Relaxed structures from a DFT study of an adlayer of atomic F on Al-terminated Al3Ti(110)

They can include metastable forms and reference structures, such as a clean host or a free molecule. Learned potentials proposed many of the starting structures, and made any amorphous part.

A slab (Al66FTi18), relaxed in rev-vdW-DF2 with the first 48 atoms held:
85
Lattice="10.842 0 0 -2.7105 12.9145 0 0 0 22.5" pbc="T T F"
Al 1.355 2.152 6
Al 4.066 2.152 6
Al 6.776 2.152 6
Al 9.487 2.152 6
Al -1.355 6.457 6
Al 1.355 6.457 6
Al 4.066 6.457 6
Al 6.776 6.457 6
Al -1.355 10.762 6
Al 1.355 10.762 6
Al 4.066 10.762 6
Al 6.776 10.762 6
Al 0 0 7.355
Ti 2.711 0 7.355
Al 5.421 0 7.355
Ti 8.132 0 7.355
Ti 0 4.305 7.355
Al 2.71 4.305 7.355
Ti 5.421 4.305 7.355
Al 8.132 4.305 7.355
Al 0 8.61 7.355
Ti 2.711 8.61 7.355
Al 5.421 8.61 7.355
Ti 8.131 8.61 7.355
Al 1.355 2.152 8.71
Al 4.066 2.152 8.71
Al 6.776 2.152 8.71
Al 9.487 2.152 8.71
Al -1.355 6.457 8.71
Al 1.355 6.457 8.71
Al 4.066 6.457 8.71
Al 6.776 6.457 8.71
Al -1.355 10.762 8.71
Al 1.355 10.762 8.71
Al 4.066 10.762 8.71
Al 6.776 10.762 8.71
Ti 0 0 10.066
Al 2.711 0 10.066
Ti 5.421 0 10.066
Al 8.132 0 10.066
Al 0 4.305 10.066
Ti 2.71 4.305 10.066
Al 5.421 4.305 10.066
Ti 8.132 4.305 10.066
Ti 0 8.61 10.066
Al 2.711 8.61 10.066
Ti 5.421 8.61 10.066
Al 8.131 8.61 10.066
Al 1.353 2.149 11.404
Al 4.069 2.149 11.405
Al 6.776 2.152 11.407
Al 9.487 2.152 11.407
Al 1.368 6.449 11.417
Al 4.052 6.448 11.416
Al -1.348 6.457 11.419
Al 6.769 6.456 11.42
Al -1.358 10.764 11.411
Al 1.355 10.763 11.404
Al 4.066 10.762 11.405
Al 6.779 10.763 11.411
Ti 2.71 8.641 12.73
Ti 2.71 0.013 12.79
Ti -0.005 4.292 12.773
Ti 5.426 4.293 12.772
Ti 8.131 8.61 12.785
Ti 5.422 12.913 12.782
Al 2.71 4.281 12.867
Al 5.422 0.001 12.963
Al 8.131 4.295 12.964
Al 0.009 8.61 12.995
Al 5.411 8.611 12.993
Al 8.131 12.909 12.963
Al 9.486 2.148 14.059
Al 1.35 2.158 14.062
Al 4.069 2.16 14.064
Al 6.778 2.151 14.059
Al 1.308 6.411 14.097
Al 4.112 6.41 14.094
Al 6.789 6.443 14.075
Al 9.473 6.443 14.075
Al -1.357 10.761 14.066
Al 1.356 10.765 14.059
Al 4.063 10.765 14.059
Al 6.779 10.76 14.065
F 2.713 6.383 15.371

A slab (Al66FTi18), relaxed in rev-vdW-DF2 with the first 48 atoms held:
85
Lattice="10.842 0 0 -2.7105 12.9145 0 0 0 22.5" pbc="T T F"
Al 1.355 2.152 6
Al 4.066 2.152 6
Al 6.776 2.152 6
Al 9.487 2.152 6
Al -1.355 6.457 6
Al 1.355 6.457 6
Al 4.066 6.457 6
Al 6.776 6.457 6
Al -1.355 10.762 6
Al 1.355 10.762 6
Al 4.066 10.762 6
Al 6.776 10.762 6
Al 0 0 7.355
Ti 2.711 0 7.355
Al 5.421 0 7.355
Ti 8.132 0 7.355
Ti 0 4.305 7.355
Al 2.71 4.305 7.355
Ti 5.421 4.305 7.355
Al 8.132 4.305 7.355
Al 0 8.61 7.355
Ti 2.711 8.61 7.355
Al 5.421 8.61 7.355
Ti 8.131 8.61 7.355
Al 1.355 2.152 8.71
Al 4.066 2.152 8.71
Al 6.776 2.152 8.71
Al 9.487 2.152 8.71
Al -1.355 6.457 8.71
Al 1.355 6.457 8.71
Al 4.066 6.457 8.71
Al 6.776 6.457 8.71
Al -1.355 10.762 8.71
Al 1.355 10.762 8.71
Al 4.066 10.762 8.71
Al 6.776 10.762 8.71
Ti 0 0 10.066
Al 2.711 0 10.066
Ti 5.421 0 10.066
Al 8.132 0 10.066
Al 0 4.305 10.066
Ti 2.71 4.305 10.066
Al 5.421 4.305 10.066
Ti 8.132 4.305 10.066
Ti 0 8.61 10.066
Al 2.711 8.61 10.066
Ti 5.421 8.61 10.066
Al 8.131 8.61 10.066
Al 9.49 2.149 11.407
Al 1.359 2.151 11.409
Al 4.068 2.152 11.409
Al 6.782 2.156 11.409
Al 1.351 6.459 11.407
Al 4.059 6.455 11.409
Al 6.773 6.457 11.409
Al 9.482 6.46 11.409
Al 1.357 10.763 11.378
Al 4.065 10.762 11.405
Al 6.773 10.763 11.378
Al -1.356 10.761 11.458
Ti 8.133 -0.001 12.771
Ti -0.002 4.305 12.789
Ti 5.419 4.305 12.785
Ti 2.705 8.609 12.77
Ti 8.111 8.614 12.766
Ti 0.016 12.91 12.767
Al 5.431 0.015 12.956
Al 2.708 4.301 12.971
Al 8.129 4.309 12.971
Al -0.017 8.647 12.977
Al 5.406 8.594 12.956
Al -2.698 12.876 12.979
Al 6.744 10.739 14.014
Al 1.382 10.783 14.013
Al 1.362 2.13 14.065
Al 4.064 2.145 14.064
Al 9.487 2.15 14.059
Al 6.778 2.151 14.065
Al 1.349 6.46 14.06
Al 4.059 6.458 14.065
Al 6.773 6.464 14.064
Al 9.475 6.479 14.065
Al 4.063 10.762 14.053
Al -1.359 10.758 14.325
F -1.356 10.755 16.023

A slab (Al66F3Ti18), relaxed in rev-vdW-DF2 with the first 48 atoms held:
87
Lattice="10.842 0 0 -2.7105 12.9145 0 0 0 22.5" pbc="T T F"
Al 1.355 2.152 6
Al 4.066 2.152 6
Al 6.776 2.152 6
Al 9.487 2.152 6
Al -1.355 6.457 6
Al 1.355 6.457 6
Al 4.066 6.457 6
Al 6.776 6.457 6
Al -1.355 10.762 6
Al 1.355 10.762 6
Al 4.066 10.762 6
Al 6.776 10.762 6
Al 0 0 7.355
Ti 2.711 0 7.355
Al 5.421 0 7.355
Ti 8.132 0 7.355
Ti 0 4.305 7.355
Al 2.71 4.305 7.355
Ti 5.421 4.305 7.355
Al 8.132 4.305 7.355
Al 0 8.61 7.355
Ti 2.711 8.61 7.355
Al 5.421 8.61 7.355
Ti 8.131 8.61 7.355
Al 1.355 2.152 8.71
Al 4.066 2.152 8.71
Al 6.776 2.152 8.71
Al 9.487 2.152 8.71
Al -1.355 6.457 8.71
Al 1.355 6.457 8.71
Al 4.066 6.457 8.71
Al 6.776 6.457 8.71
Al -1.355 10.762 8.71
Al 1.355 10.762 8.71
Al 4.066 10.762 8.71
Al 6.776 10.762 8.71
Ti 0 0 10.066
Al 2.711 0 10.066
Ti 5.421 0 10.066
Al 8.132 0 10.066
Al 0 4.305 10.066
Ti 2.71 4.305 10.066
Al 5.421 4.305 10.066
Ti 8.132 4.305 10.066
Ti 0 8.61 10.066
Al 2.711 8.61 10.066
Ti 5.421 8.61 10.066
Al 8.131 8.61 10.066
Al 1.349 2.146 11.405
Al 4.071 2.149 11.401
Al 6.773 2.147 11.401
Al 9.493 2.146 11.406
Al 1.369 6.447 11.425
Al 9.475 6.446 11.425
Al 4.072 6.457 11.434
Al 6.772 6.456 11.434
Al -1.356 10.767 11.409
Al 1.359 10.766 11.409
Al 4.06 10.77 11.405
Al 6.784 10.769 11.404
Ti 5.424 4.265 12.722
Ti 2.709 8.643 12.729
Ti 8.139 8.643 12.73
Ti 2.714 0.016 12.791
Ti 8.136 0.002 12.802
Ti 0.004 4.28 12.754
Al 2.72 4.266 12.883
Al 8.128 4.267 12.882
Al 5.425 8.652 12.904
Al 0.006 0 12.968
Al 0.003 8.63 13.025
Al 2.713 12.912 12.968
Al 1.352 2.163 14.063
Al 4.079 2.16 14.063
Al 6.774 2.16 14.062
Al 9.499 2.162 14.066
Al -1.297 6.415 14.101
Al 1.305 6.415 14.1
Al -1.354 10.768 14.066
Al 1.362 10.767 14.066
Al 4.061 10.756 14.069
Al 6.792 10.757 14.068
Al 4.047 6.452 14.17
Al 6.806 6.455 14.172
F 2.659 6.335 15.415
F 8.194 6.331 15.417
F 5.426 6.573 15.426

A slab (Al66F3Ti18), relaxed in rev-vdW-DF2 with the first 48 atoms held:
87
Lattice="10.842 0 0 -2.7105 12.9145 0 0 0 22.5" pbc="T T F"
Al 1.355 2.152 6
Al 4.066 2.152 6
Al 6.776 2.152 6
Al 9.487 2.152 6
Al -1.355 6.457 6
Al 1.355 6.457 6
Al 4.066 6.457 6
Al 6.776 6.457 6
Al -1.355 10.762 6
Al 1.355 10.762 6
Al 4.066 10.762 6
Al 6.776 10.762 6
Al 0 0 7.355
Ti 2.711 0 7.355
Al 5.421 0 7.355
Ti 8.132 0 7.355
Ti 0 4.305 7.355
Al 2.71 4.305 7.355
Ti 5.421 4.305 7.355
Al 8.132 4.305 7.355
Al 0 8.61 7.355
Ti 2.711 8.61 7.355
Al 5.421 8.61 7.355
Ti 8.131 8.61 7.355
Al 1.355 2.152 8.71
Al 4.066 2.152 8.71
Al 6.776 2.152 8.71
Al 9.487 2.152 8.71
Al -1.355 6.457 8.71
Al 1.355 6.457 8.71
Al 4.066 6.457 8.71
Al 6.776 6.457 8.71
Al -1.355 10.762 8.71
Al 1.355 10.762 8.71
Al 4.066 10.762 8.71
Al 6.776 10.762 8.71
Ti 0 0 10.066
Al 2.711 0 10.066
Ti 5.421 0 10.066
Al 8.132 0 10.066
Al 0 4.305 10.066
Ti 2.71 4.305 10.066
Al 5.421 4.305 10.066
Ti 8.132 4.305 10.066
Ti 0 8.61 10.066
Al 2.711 8.61 10.066
Ti 5.421 8.61 10.066
Al 8.131 8.61 10.066
Al 1.355 2.146 11.431
Al 9.507 2.142 11.418
Al 4.049 2.156 11.415
Al 6.776 2.152 11.429
Al -1.348 6.457 11.416
Al 1.365 6.455 11.411
Al 4.056 6.456 11.415
Al 6.766 6.46 11.422
Al -1.354 10.76 11.403
Al 1.356 10.762 11.401
Al 4.07 10.759 11.407
Al 6.774 10.758 11.41
Ti -0.005 4.327 12.716
Ti 2.712 8.636 12.73
Ti 0.004 12.882 12.726
Al 2.707 4.313 12.83
Ti 5.432 4.307 12.764
Ti 8.132 8.622 12.791
Ti 5.415 12.901 12.769
Al 8.136 12.885 12.892
Al 8.143 4.305 12.996
Al 0.011 8.607 12.999
Al 5.412 8.61 12.997
Al 2.7 12.905 12.997
Al 6.775 2.15 14.086
Al 9.419 2.116 14.095
Al 4.132 2.192 14.092
Al 1.312 6.405 14.096
Al 4.123 6.403 14.098
Al 6.792 6.445 14.077
Al 9.481 6.443 14.073
Al -1.352 10.768 14.066
Al 1.356 10.76 14.059
Al 4.065 10.763 14.061
Al 6.77 10.769 14.069
Al 1.346 2.166 14.168
F -0.049 2.058 15.405
F 2.751 2.262 15.391
F 2.719 6.375 15.367

A slab (Al66F3Ti18), relaxed in rev-vdW-DF2 with the first 48 atoms held:
87
Lattice="10.842 0 0 -2.7105 12.9145 0 0 0 22.5" pbc="T T F"
Al 1.355 2.152 6
Al 4.066 2.152 6
Al 6.776 2.152 6
Al 9.487 2.152 6
Al -1.355 6.457 6
Al 1.355 6.457 6
Al 4.066 6.457 6
Al 6.776 6.457 6
Al -1.355 10.762 6
Al 1.355 10.762 6
Al 4.066 10.762 6
Al 6.776 10.762 6
Al 0 0 7.355
Ti 2.711 0 7.355
Al 5.421 0 7.355
Ti 8.132 0 7.355
Ti 0 4.305 7.355
Al 2.71 4.305 7.355
Ti 5.421 4.305 7.355
Al 8.132 4.305 7.355
Al 0 8.61 7.355
Ti 2.711 8.61 7.355
Al 5.421 8.61 7.355
Ti 8.131 8.61 7.355
Al 1.355 2.152 8.71
Al 4.066 2.152 8.71
Al 6.776 2.152 8.71
Al 9.487 2.152 8.71
Al -1.355 6.457 8.71
Al 1.355 6.457 8.71
Al 4.066 6.457 8.71
Al 6.776 6.457 8.71
Al -1.355 10.762 8.71
Al 1.355 10.762 8.71
Al 4.066 10.762 8.71
Al 6.776 10.762 8.71
Ti 0 0 10.066
Al 2.711 0 10.066
Ti 5.421 0 10.066
Al 8.132 0 10.066
Al 0 4.305 10.066
Ti 2.71 4.305 10.066
Al 5.421 4.305 10.066
Ti 8.132 4.305 10.066
Ti 0 8.61 10.066
Al 2.711 8.61 10.066
Ti 5.421 8.61 10.066
Al 8.131 8.61 10.066
Al 9.492 2.149 11.406
Al 1.352 2.15 11.409
Al 4.061 2.155 11.403
Al 6.775 2.151 11.399
Al 9.465 6.448 11.419
Al 1.357 6.457 11.427
Al 4.085 6.465 11.415
Al 6.777 6.458 11.434
Al -1.347 10.764 11.416
Al 1.372 10.773 11.415
Al 4.05 10.773 11.41
Al 6.774 10.769 11.412
Ti 5.418 4.257 12.733
Ti 2.705 8.594 12.723
Ti 8.136 8.646 12.733
Ti 2.705 0.011 12.771
Ti 8.137 0.012 12.789
Ti 0.007 4.294 12.77
Al 5.418 0.018 12.872
Al 8.128 4.28 12.889
Al 5.418 8.634 12.911
Al 0.002 0.016 12.968
Al 2.721 4.292 12.997
Al 0 8.622 13.023
Al 4.065 2.142 14.063
Al 1.355 2.154 14.062
Al 6.775 2.153 14.068
Al 9.495 2.165 14.067
Al -1.285 6.417 14.095
Al 1.361 6.457 14.084
Al 4.002 6.481 14.096
Al -1.372 10.783 14.072
Al 1.306 10.819 14.096
Al 4.105 10.809 14.097
Al 6.794 10.773 14.075
Al 6.773 6.44 14.173
F 8.181 6.375 15.4
F 5.375 6.559 15.406
F 2.708 10.819 15.375

A slab (Al66F6Ti18), relaxed in rev-vdW-DF2 with the first 48 atoms held:
90
Lattice="10.842 0 0 -2.7105 12.9145 0 0 0 22.5" pbc="T T F"
Al 1.355 2.152 6
Al 4.066 2.152 6
Al 6.776 2.152 6
Al 9.487 2.152 6
Al -1.355 6.457 6
Al 1.355 6.457 6
Al 4.066 6.457 6
Al 6.776 6.457 6
Al -1.355 10.762 6
Al 1.355 10.762 6
Al 4.066 10.762 6
Al 6.776 10.762 6
Al 0 0 7.355
Ti 2.711 0 7.355
Al 5.421 0 7.355
Ti 8.132 0 7.355
Ti 0 4.305 7.355
Al 2.71 4.305 7.355
Ti 5.421 4.305 7.355
Al 8.132 4.305 7.355
Al 0 8.61 7.355
Ti 2.711 8.61 7.355
Al 5.421 8.61 7.355
Ti 8.131 8.61 7.355
Al 1.355 2.152 8.71
Al 4.066 2.152 8.71
Al 6.776 2.152 8.71
Al 9.487 2.152 8.71
Al -1.355 6.457 8.71
Al 1.355 6.457 8.71
Al 4.066 6.457 8.71
Al 6.776 6.457 8.71
Al -1.355 10.762 8.71
Al 1.355 10.762 8.71
Al 4.066 10.762 8.71
Al 6.776 10.762 8.71
Ti 0 0 10.066
Al 2.711 0 10.066
Ti 5.421 0 10.066
Al 8.132 0 10.066
Al 0 4.305 10.066
Ti 2.71 4.305 10.066
Al 5.421 4.305 10.066
Ti 8.132 4.305 10.066
Ti 0 8.61 10.066
Al 2.711 8.61 10.066
Ti 5.421 8.61 10.066
Al 8.131 8.61 10.066
Al 1.352 2.141 11.424
Al 6.767 2.145 11.427
Al 9.509 2.138 11.408
Al 4.051 2.15 11.418
Al 1.353 6.46 11.426
Al 4.067 6.462 11.434
Al 6.775 6.461 11.435
Al 9.485 6.459 11.425
Al -1.359 10.767 11.396
Al 1.364 10.77 11.399
Al 4.062 10.767 11.405
Al 6.778 10.767 11.402
Ti -0.004 4.305 12.688
Ti 5.424 4.288 12.725
Ti 2.71 8.638 12.722
Ti 8.13 8.659 12.728
Ti 0.003 12.864 12.741
Ti 5.412 12.902 12.79
Al 2.702 4.273 12.856
Al 8.141 4.263 12.919
Al 0 8.67 12.888
Al 5.419 8.669 12.894
Al -2.707 12.892 12.897
Al 2.698 12.906 13.008
Al 9.428 2.115 14.092
Al 4.134 2.187 14.104
Al 6.765 2.159 14.094
Al 1.366 10.749 14.069
Al -1.364 10.758 14.076
Al 4.056 10.755 14.07
Al 6.774 10.762 14.076
Al 1.359 2.136 14.167
Al 1.359 6.468 14.16
Al 4.068 6.462 14.171
Al 6.771 6.474 14.171
Al 9.478 6.479 14.16
F -0.045 2.104 15.402
F 2.757 2.246 15.402
F 2.709 6.26 15.428
F 8.13 6.285 15.432
F -0.001 6.636 15.421
F 5.419 6.653 15.442

A slab (Al66F6Ti18), relaxed in rev-vdW-DF2 with the first 48 atoms held:
90
Lattice="10.842 0 0 -2.7105 12.9145 0 0 0 22.5" pbc="T T F"
Al 1.355 2.152 6
Al 4.066 2.152 6
Al 6.776 2.152 6
Al 9.487 2.152 6
Al -1.355 6.457 6
Al 1.355 6.457 6
Al 4.066 6.457 6
Al 6.776 6.457 6
Al -1.355 10.762 6
Al 1.355 10.762 6
Al 4.066 10.762 6
Al 6.776 10.762 6
Al 0 0 7.355
Ti 2.711 0 7.355
Al 5.421 0 7.355
Ti 8.132 0 7.355
Ti 0 4.305 7.355
Al 2.71 4.305 7.355
Ti 5.421 4.305 7.355
Al 8.132 4.305 7.355
Al 0 8.61 7.355
Ti 2.711 8.61 7.355
Al 5.421 8.61 7.355
Ti 8.131 8.61 7.355
Al 1.355 2.152 8.71
Al 4.066 2.152 8.71
Al 6.776 2.152 8.71
Al 9.487 2.152 8.71
Al -1.355 6.457 8.71
Al 1.355 6.457 8.71
Al 4.066 6.457 8.71
Al 6.776 6.457 8.71
Al -1.355 10.762 8.71
Al 1.355 10.762 8.71
Al 4.066 10.762 8.71
Al 6.776 10.762 8.71
Ti 0 0 10.066
Al 2.711 0 10.066
Ti 5.421 0 10.066
Al 8.132 0 10.066
Al 0 4.305 10.066
Ti 2.71 4.305 10.066
Al 5.421 4.305 10.066
Ti 8.132 4.305 10.066
Ti 0 8.61 10.066
Al 2.711 8.61 10.066
Ti 5.421 8.61 10.066
Al 8.131 8.61 10.066
Al 1.345 2.142 11.431
Al 9.495 2.141 11.433
Al 4.057 2.159 11.421
Al 6.783 2.156 11.419
Al 1.364 6.451 11.42
Al 4.075 6.467 11.431
Al 6.767 6.469 11.432
Al 9.479 6.454 11.419
Al -1.349 10.761 11.403
Al 1.355 10.762 11.407
Al 4.059 10.764 11.403
Al 6.776 10.762 11.399
Ti 0 4.312 12.707
Ti 5.42 4.298 12.707
Ti 2.704 8.635 12.73
Ti 8.137 8.653 12.741
Ti 0.006 12.89 12.73
Ti 5.415 12.872 12.741
Al 2.71 4.306 12.835
Al 8.131 4.306 12.834
Al 5.419 8.648 12.904
Al 8.133 12.877 12.904
Al 0 8.63 13.03
Al 2.709 12.895 13.03
Al 4.12 2.2 14.098
Al 6.721 2.199 14.099
Al -1.301 6.412 14.1
Al 1.3 6.411 14.098
Al 4.057 10.75 14.073
Al -1.347 10.775 14.073
Al 1.355 10.763 14.07
Al 6.776 10.763 14.08
Al 1.368 2.174 14.173
Al 9.473 2.173 14.175
Al 4.05 6.44 14.173
Al 6.79 6.441 14.174
F 0 2.01 15.438
F 2.765 2.287 15.407
F 8.076 2.292 15.407
F 2.655 6.322 15.407
F 8.186 6.318 15.408
F 5.42 6.597 15.436

A slab (Al66F6Ti18), relaxed in rev-vdW-DF2 with the first 48 atoms held:
90
Lattice="10.842 0 0 -2.7105 12.9145 0 0 0 22.5" pbc="T T F"
Al 1.355 2.152 6
Al 4.066 2.152 6
Al 6.776 2.152 6
Al 9.487 2.152 6
Al -1.355 6.457 6
Al 1.355 6.457 6
Al 4.066 6.457 6
Al 6.776 6.457 6
Al -1.355 10.762 6
Al 1.355 10.762 6
Al 4.066 10.762 6
Al 6.776 10.762 6
Al 0 0 7.355
Ti 2.711 0 7.355
Al 5.421 0 7.355
Ti 8.132 0 7.355
Ti 0 4.305 7.355
Al 2.71 4.305 7.355
Ti 5.421 4.305 7.355
Al 8.132 4.305 7.355
Al 0 8.61 7.355
Ti 2.711 8.61 7.355
Al 5.421 8.61 7.355
Ti 8.131 8.61 7.355
Al 1.355 2.152 8.71
Al 4.066 2.152 8.71
Al 6.776 2.152 8.71
Al 9.487 2.152 8.71
Al -1.355 6.457 8.71
Al 1.355 6.457 8.71
Al 4.066 6.457 8.71
Al 6.776 6.457 8.71
Al -1.355 10.762 8.71
Al 1.355 10.762 8.71
Al 4.066 10.762 8.71
Al 6.776 10.762 8.71
Ti 0 0 10.066
Al 2.711 0 10.066
Ti 5.421 0 10.066
Al 8.132 0 10.066
Al 0 4.305 10.066
Ti 2.71 4.305 10.066
Al 5.421 4.305 10.066
Ti 8.132 4.305 10.066
Ti 0 8.61 10.066
Al 2.711 8.61 10.066
Ti 5.421 8.61 10.066
Al 8.131 8.61 10.066
Al 1.348 2.147 11.424
Al 9.495 2.15 11.424
Al 4.057 2.154 11.426
Al 6.784 2.156 11.426
Al -1.348 6.463 11.424
Al 1.347 6.46 11.424
Al 4.058 6.453 11.426
Al 6.785 6.455 11.426
Al -1.355 10.762 11.398
Al 1.361 10.765 11.402
Al 4.066 10.762 11.407
Al 6.771 10.759 11.402
Ti 0 4.305 12.678
Ti 5.421 4.305 12.745
Ti 2.716 8.636 12.728
Ti 8.126 8.653 12.738
Ti 0.005 12.871 12.738
Ti 5.416 12.888 12.728
Al 2.694 4.308 12.849
Al 8.147 4.302 12.849
Al 0.002 8.652 12.903
Al 8.129 12.872 12.903
Al 5.42 8.625 13.029
Al 2.712 12.899 13.028
Al 4.124 2.201 14.105
Al 6.72 2.199 14.108
Al 4.123 6.41 14.108
Al 6.718 6.408 14.105
Al -1.356 10.762 14.079
Al 1.365 10.753 14.071
Al 4.065 10.762 14.067
Al 6.765 10.771 14.071
Al 9.457 2.147 14.164
Al 1.384 2.15 14.162
Al 1.385 6.462 14.164
Al 9.459 6.458 14.162
F 0.001 2.056 15.412
F 2.766 2.28 15.411
F 8.077 2.281 15.416
F 2.765 6.328 15.416
F 8.076 6.33 15.411
F -0.001 6.554 15.412

A slab (Al66F6Ti18), relaxed in rev-vdW-DF2 with the first 48 atoms held:
90
Lattice="10.842 0 0 -2.7105 12.9145 0 0 0 22.5" pbc="T T F"
Al 1.355 2.152 6
Al 4.066 2.152 6
Al 6.776 2.152 6
Al 9.487 2.152 6
Al -1.355 6.457 6
Al 1.355 6.457 6
Al 4.066 6.457 6
Al 6.776 6.457 6
Al -1.355 10.762 6
Al 1.355 10.762 6
Al 4.066 10.762 6
Al 6.776 10.762 6
Al 0 0 7.355
Ti 2.711 0 7.355
Al 5.421 0 7.355
Ti 8.132 0 7.355
Ti 0 4.305 7.355
Al 2.71 4.305 7.355
Ti 5.421 4.305 7.355
Al 8.132 4.305 7.355
Al 0 8.61 7.355
Ti 2.711 8.61 7.355
Al 5.421 8.61 7.355
Ti 8.131 8.61 7.355
Al 1.355 2.152 8.71
Al 4.066 2.152 8.71
Al 6.776 2.152 8.71
Al 9.487 2.152 8.71
Al -1.355 6.457 8.71
Al 1.355 6.457 8.71
Al 4.066 6.457 8.71
Al 6.776 6.457 8.71
Al -1.355 10.762 8.71
Al 1.355 10.762 8.71
Al 4.066 10.762 8.71
Al 6.776 10.762 8.71
Ti 0 0 10.066
Al 2.711 0 10.066
Ti 5.421 0 10.066
Al 8.132 0 10.066
Al 0 4.305 10.066
Ti 2.71 4.305 10.066
Al 5.421 4.305 10.066
Ti 8.132 4.305 10.066
Ti 0 8.61 10.066
Al 2.711 8.61 10.066
Ti 5.421 8.61 10.066
Al 8.131 8.61 10.066
Al 1.358 2.153 11.397
Al 4.07 2.15 11.406
Al 6.771 2.151 11.405
Al 9.483 2.154 11.396
Al -1.352 6.449 11.423
Al 1.35 6.446 11.432
Al 4.049 6.443 11.418
Al 6.79 6.445 11.413
Al -1.363 10.769 11.426
Al 1.349 10.759 11.426
Al 4.078 10.755 11.428
Al 6.782 10.766 11.429
Ti 2.715 0.044 12.74
Ti 8.125 0.049 12.738
Ti 0 4.253 12.734
Ti 2.713 8.61 12.716
Ti 8.129 8.602 12.692
Ti 5.421 4.298 12.763
Al 0 0.039 12.901
Al 2.705 4.268 12.889
Al 8.138 4.261 12.886
Al -0.008 8.617 12.86
Al 5.43 8.598 12.932
Al 5.421 0.017 13.035
Al 1.363 2.153 14.076
Al 4.074 2.166 14.07
Al 6.769 2.165 14.069
Al 9.482 2.153 14.077
Al 4.114 6.412 14.101
Al 6.734 6.409 14.094
Al 1.412 10.717 14.109
Al 4.006 10.729 14.111
Al 9.474 6.437 14.163
Al 1.393 6.456 14.176
Al -1.329 10.774 14.166
Al 6.742 10.786 14.166
F 2.775 6.327 15.431
F 8.087 6.353 15.412
F 0.007 6.593 15.417
F 0.053 10.637 15.416
F 5.364 10.658 15.424
F 8.13 10.856 15.417

A slab (Al66F9Ti18), relaxed in rev-vdW-DF2 with the first 48 atoms held:
93
Lattice="10.842 0 0 -2.7105 12.9145 0 0 0 22.5" pbc="T T F"
Al 1.355 2.152 6
Al 4.066 2.152 6
Al 6.776 2.152 6
Al 9.487 2.152 6
Al -1.355 6.457 6
Al 1.355 6.457 6
Al 4.066 6.457 6
Al 6.776 6.457 6
Al -1.355 10.762 6
Al 1.355 10.762 6
Al 4.066 10.762 6
Al 6.776 10.762 6
Al 0 0 7.355
Ti 2.711 0 7.355
Al 5.421 0 7.355
Ti 8.132 0 7.355
Ti 0 4.305 7.355
Al 2.71 4.305 7.355
Ti 5.421 4.305 7.355
Al 8.132 4.305 7.355
Al 0 8.61 7.355
Ti 2.711 8.61 7.355
Al 5.421 8.61 7.355
Ti 8.131 8.61 7.355
Al 1.355 2.152 8.71
Al 4.066 2.152 8.71
Al 6.776 2.152 8.71
Al 9.487 2.152 8.71
Al -1.355 6.457 8.71
Al 1.355 6.457 8.71
Al 4.066 6.457 8.71
Al 6.776 6.457 8.71
Al -1.355 10.762 8.71
Al 1.355 10.762 8.71
Al 4.066 10.762 8.71
Al 6.776 10.762 8.71
Ti 0 0 10.066
Al 2.711 0 10.066
Ti 5.421 0 10.066
Al 8.132 0 10.066
Al 0 4.305 10.066
Ti 2.71 4.305 10.066
Al 5.421 4.305 10.066
Ti 8.132 4.305 10.066
Ti 0 8.61 10.066
Al 2.711 8.61 10.066
Ti 5.421 8.61 10.066
Al 8.131 8.61 10.066
Al 4.075 2.148 11.397
Al 6.767 2.149 11.398
Al 1.363 2.152 11.409
Al 9.48 2.152 11.409
Al 4.06 6.45 11.42
Al 6.779 6.45 11.421
Al 9.484 6.449 11.431
Al 1.358 6.453 11.43
Al -1.358 10.767 11.428
Al 1.357 10.768 11.424
Al 4.066 10.767 11.424
Al 6.78 10.769 11.427
Ti 2.707 0.032 12.726
Ti 8.136 0.032 12.725
Ti 0 4.263 12.747
Ti 5.42 4.294 12.697
Ti 2.711 8.619 12.698
Ti 8.131 8.607 12.698
Al 5.421 0.05 12.831
Al 0.001 0.051 12.892
Al 2.722 4.25 12.92
Al 8.119 4.251 12.919
Al -0.001 8.61 12.861
Al 5.422 8.612 12.86
Al 1.349 2.132 14.095
Al 4.03 2.104 14.109
Al 6.812 2.104 14.109
Al 9.494 2.133 14.094
Al -1.349 6.438 14.174
Al 1.346 6.434 14.169
Al 4.064 6.453 14.156
Al 6.783 6.452 14.16
Al -1.347 10.799 14.164
Al 1.35 10.791 14.167
Al 4.069 10.796 14.168
Al 6.767 10.798 14.164
F 5.422 2.067 15.393
F 2.711 6.309 15.429
F 8.133 6.296 15.438
F 5.422 6.622 15.419
F 0.001 6.663 15.438
F 0.001 10.571 15.432
F 5.419 10.568 15.431
F 8.131 10.907 15.426
F 2.709 10.974 15.425
